Relaxed structures from a DFT study of the hcp Os(0001) / fcc Cu(111) junction

They can include metastable forms and reference structures, such as a clean host or a free molecule. Learned potentials proposed many of the starting structures, and made any amorphous part.

The stack (Cu78Os65), relaxed in r2SCAN under constraints:
143
Lattice="9.9933 0 0 -4.9966 8.6545 0 0 0 33" pbc="T T F"
Os 5.765 0.222 6.5
Os 3.075 0.888 6.5
Os 0.384 1.553 6.5
Os 7.687 2.219 6.5
Os 4.997 2.885 6.5
Os 2.306 3.551 6.5
Os -0.384 4.216 6.5
Os 6.918 4.882 6.5
Os 4.228 5.548 6.5
Os 1.537 6.213 6.5
Os -1.153 6.879 6.5
Os -3.844 7.545 6.5
Os 3.459 8.211 6.5
Os 0 0 8.645
Os 7.303 0.666 8.645
Os 4.612 1.331 8.645
Os 1.922 1.997 8.645
Os -0.769 2.663 8.645
Os 6.534 3.329 8.645
Os 3.844 3.994 8.645
Os 1.153 4.66 8.645
Os -1.537 5.326 8.645
Os 5.765 5.992 8.645
Os 3.075 6.657 8.645
Os 0.384 7.323 8.645
Os -2.306 7.989 8.645
Os 5.768 0.225 10.797
Os 3.071 0.889 10.797
Os 0.376 1.56 10.803
Os 7.697 2.224 10.803
Os 5.006 2.888 10.792
Os 2.302 3.546 10.793
Os -0.385 4.206 10.803
Os 6.925 4.881 10.793
Os 4.228 5.548 10.781
Os 1.535 6.205 10.792
Os -1.151 6.876 10.797
Os -3.849 7.552 10.792
Os 3.457 8.217 10.793
Os 4.612 1.338 12.937
Os 3.847 3.997 12.92
Os 5.764 5.992 12.92
Os 3.078 6.655 12.92
Os 0.393 7.322 12.938
Os -2.309 7.984 12.938
Os -0.005 0.014 12.967
Os 7.304 0.676 12.959
Os 1.915 1.991 12.961
Os -0.766 2.663 13.026
Os 6.552 3.327 12.967
Os 1.145 4.647 12.968
Os -1.526 5.321 12.96
Os 5.737 0.229 15.026
Os 3.087 0.857 15.026
Os 5.016 2.908 15.011
Os 2.356 3.521 15.019
Os 6.923 4.939 15.019
Os 4.23 5.548 14.995
Os 1.552 6.19 15.011
Os -1.13 6.905 15.026
Os -3.871 7.548 15.011
Os 3.411 8.186 15.019
Os 0.411 1.534 15.103
Os 7.661 2.208 15.102
Os -0.379 4.249 15.104
Cu 9.474 0.009 17.227
Cu 5.444 1.826 17.24
Cu 2.766 2.068 17.228
Cu -0.761 2.659 17.2
Cu 6.824 3.775 17.229
Cu 4.144 4.09 17.184
Cu 1.408 4.191 17.229
Cu -2.011 6.01 17.227
Cu 5.54 6.188 17.183
Cu 3.023 6.345 17.184
Cu 0.413 6.362 17.242
Cu -3.138 8.443 17.241
Cu -0.759 8.431 17.199
Cu 1.954 8.546 17.226
Cu 1.709 1.2 19.287
Cu 4.185 1.222 19.272
Cu 9.23 1.236 19.306
Cu 6.747 1.256 19.282
Cu 0.483 3.358 19.308
Cu 2.947 3.408 19.286
Cu 5.459 3.368 19.274
Cu 8.014 3.38 19.308
Cu -0.722 5.52 19.286
Cu 4.242 5.544 19.272
Cu 6.741 5.492 19.285
Cu 1.749 5.579 19.274
Cu -1.976 7.656 19.272
Cu 3.04 7.734 19.283
Cu 5.52 7.686 19.273
Cu 0.528 7.757 19.273
Cu 0.496 0.479 21.37
Cu 2.994 0.479 21.362
Cu 5.489 0.503 21.36
Cu 7.988 0.496 21.371
Cu 1.749 2.646 21.374
Cu -0.749 2.655 21.383
Cu 4.235 2.657 21.363
Cu 6.738 2.665 21.369
Cu -1.99 4.823 21.373
Cu 0.512 4.82 21.369
Cu 2.999 4.824 21.364
Cu 5.491 4.816 21.364
Cu -3.242 6.971 21.362
Cu -0.735 6.984 21.361
Cu 1.757 6.992 21.361
Cu 4.252 6.979 21.363
Cu 0.504 1.929 23.44
Cu 3.003 1.929 23.44
Cu 5.501 1.929 23.44
Cu 7.999 1.929 23.44
Cu -0.745 4.093 23.44
Cu 1.753 4.093 23.44
Cu 4.252 4.093 23.44
Cu 6.75 4.093 23.44
Cu -1.994 6.257 23.44
Cu 0.504 6.257 23.44
Cu 3.003 6.257 23.44
Cu 5.501 6.257 23.44
Cu -3.243 8.42 23.44
Cu -0.745 8.42 23.44
Cu 1.753 8.42 23.44
Cu 4.252 8.42 23.44
Cu 1.753 1.208 25.522
Cu 4.252 1.208 25.522
Cu 6.75 1.208 25.522
Cu 9.248 1.208 25.522
Cu 0.504 3.372 25.522
Cu 3.003 3.372 25.522
Cu 5.501 3.372 25.522
Cu 7.999 3.372 25.522
Cu -0.745 5.535 25.522
Cu 1.753 5.535 25.522
Cu 4.252 5.535 25.522
Cu 6.75 5.535 25.522
Cu -1.994 7.699 25.522
Cu 0.504 7.699 25.522
Cu 3.003 7.699 25.522
Cu 5.501 7.699 25.522

One of the parted halves (Os65), relaxed in r2SCAN with the first 26 atoms held:
65
Lattice="9.9933 0 0 -4.9966 8.6545 0 0 0 33" pbc="T T F"
Os 5.765 0.222 6.5
Os 3.075 0.888 6.5
Os 0.384 1.553 6.5
Os 7.687 2.219 6.5
Os 4.997 2.885 6.5
Os 2.306 3.551 6.5
Os -0.384 4.216 6.5
Os 6.918 4.882 6.5
Os 4.228 5.548 6.5
Os 1.537 6.213 6.5
Os -1.153 6.879 6.5
Os -3.844 7.545 6.5
Os 3.459 8.211 6.5
Os 0 0 8.645
Os 7.303 0.666 8.645
Os 4.612 1.331 8.645
Os 1.922 1.997 8.645
Os -0.769 2.663 8.645
Os 6.534 3.329 8.645
Os 3.844 3.994 8.645
Os 1.153 4.66 8.645
Os -1.537 5.326 8.645
Os 5.765 5.992 8.645
Os 3.075 6.657 8.645
Os 0.384 7.323 8.645
Os -2.306 7.989 8.645
Os 5.763 0.223 10.793
Os 3.073 0.889 10.793
Os 0.382 1.555 10.793
Os 7.685 2.22 10.793
Os 4.994 2.886 10.793
Os 2.304 3.552 10.793
Os -0.386 4.217 10.793
Os 6.916 4.883 10.793
Os 4.226 5.549 10.793
Os 1.535 6.215 10.793
Os -1.155 6.88 10.793
Os -3.846 7.546 10.793
Os 3.457 8.212 10.793
Os 7.3 0.665 12.958
Os 4.61 1.331 12.958
Os 1.919 1.997 12.958
Os -0.771 2.662 12.958
Os 6.531 3.328 12.958
Os 3.841 3.994 12.958
Os 1.151 4.659 12.958
Os -1.54 5.325 12.958
Os 5.763 5.991 12.958
Os 3.072 6.656 12.958
Os 0.382 7.322 12.958
Os -2.309 7.988 12.958
Os 4.994 8.654 12.958
Os 5.763 0.223 15.016
Os 3.072 0.889 15.016
Os 0.381 1.553 15.016
Os 7.684 2.221 15.016
Os 4.994 2.885 15.017
Os 2.304 3.553 15.016
Os -0.387 4.217 15.016
Os 6.915 4.883 15.016
Os 4.225 5.548 15.016
Os 1.534 6.215 15.017
Os -1.156 6.88 15.016
Os -3.846 7.546 15.016
Os 3.457 8.212 15.016

One of the parted halves (Cu80), relaxed in r2SCAN with the first 32 atoms held:
80
Lattice="9.9933 0 0 -4.9966 8.6545 0 0 0 33" pbc="T T F"
Cu 0.14 0.401 23.561
Cu 2.639 0.401 23.561
Cu 5.137 0.401 23.561
Cu 7.635 0.401 23.561
Cu -1.109 2.565 23.561
Cu 1.39 2.565 23.561
Cu 3.888 2.565 23.561
Cu 6.386 2.565 23.561
Cu -2.358 4.728 23.561
Cu 0.14 4.728 23.561
Cu 2.639 4.728 23.561
Cu 5.137 4.728 23.561
Cu -3.607 6.892 23.561
Cu -1.109 6.892 23.561
Cu 1.39 6.892 23.561
Cu 3.888 6.892 23.561
Cu 1.39 1.122 25.643
Cu 3.888 1.122 25.643
Cu 6.386 1.122 25.643
Cu 8.885 1.122 25.643
Cu 0.14 3.286 25.643
Cu 2.639 3.286 25.643
Cu 5.137 3.286 25.643
Cu 7.635 3.286 25.643
Cu -1.109 5.449 25.643
Cu 1.39 5.449 25.643
Cu 3.888 5.449 25.643
Cu 6.386 5.449 25.643
Cu -2.358 7.613 25.643
Cu 0.14 7.613 25.643
Cu 2.639 7.613 25.643
Cu 5.137 7.613 25.643
Cu 0.137 0.408 17.34
Cu 2.634 0.407 17.345
Cu 5.131 0.408 17.346
Cu 7.631 0.408 17.341
Cu -1.114 2.571 17.341
Cu 1.385 2.572 17.343
Cu 3.881 2.572 17.343
Cu 6.38 2.571 17.339
Cu -2.363 4.733 17.342
Cu 0.135 4.735 17.345
Cu 2.634 4.737 17.342
Cu 5.131 4.735 17.342
Cu -3.611 6.898 17.347
Cu -1.113 6.898 17.348
Cu 1.384 6.9 17.347
Cu 3.883 6.901 17.341
Cu 1.384 1.122 19.407
Cu 3.882 1.121 19.409
Cu 6.382 1.122 19.406
Cu 8.88 1.119 19.404
Cu 0.134 3.283 19.408
Cu 2.634 3.286 19.408
Cu 5.131 3.284 19.406
Cu 7.629 3.283 19.406
Cu -1.114 5.446 19.41
Cu 1.384 5.447 19.408
Cu 6.381 5.446 19.407
Cu 3.883 5.451 19.406
Cu -2.363 7.611 19.411
Cu 0.135 7.613 19.411
Cu 2.633 7.612 19.408
Cu 5.133 7.613 19.406
Cu 0.135 1.844 21.485
Cu 2.634 1.843 21.485
Cu 5.133 1.844 21.484
Cu 7.632 1.843 21.483
Cu -1.114 4.008 21.485
Cu 1.385 4.007 21.485
Cu 3.885 4.007 21.484
Cu 6.382 4.007 21.484
Cu -2.363 6.172 21.485
Cu 0.137 6.172 21.485
Cu 2.634 6.17 21.484
Cu 5.132 6.171 21.484
Cu -3.613 8.336 21.485
Cu -1.112 8.336 21.487
Cu 1.387 8.336 21.485
Cu 3.884 8.335 21.484
